Relaxed crystal structures

Pd7SnS (Amm2), relaxed in PBEsol:
{"group": "Amm2", "cell": {"a": 3.98, "b": 3.909, "c": 17.63}, "sites": [["Sn", "2a", 0, 0, 0], ["Pd", "2b", 0.5, 0, 0.4965], ["Pd", "2b", 0.5, 0, 0.1105], ["Pd", "2a", 0, 0, 0.6071], ["Pd", "2b", 0.5, 0, 0.8823], ["Pd", "2a", 0, 0, 0.3834], ["Pd", "2a", 0, 0, 0.2235], ["Pd", "2b", 0.5, 0, 0.7211], ["S", "2b", 0.5, 0, 0.3007]]}

Pd5SnS (P4/mmm), relaxed in PBEsol:
{"group": "P4/mmm", "cell": {"a": 3.985, "c": 6.839}, "sites": [["Sn", "1a", 0, 0, 0], ["Pd", "1c", 0.5, 0.5, 0], ["Pd", "4i", 0, 0.5, 0.2929], ["S", "1d", 0.5, 0.5, 0.5]]}

FeCo2Sn2S2 (C2/m), relaxed in PBEsol:
{"group": "C2/m", "cell": {"a": 9.234, "b": 5.244, "c": 5.281, "beta": 125.17}, "sites": [["Sn", "2a", 0, 0, 0], ["Sn", "2d", 0, 0.5, 0.5], ["Fe", "2c", 0, 0, 0.5], ["Co", "4e", 0.25, 0.25, 0], ["S", "4i", 0.2799, 0, 0.7152]]}
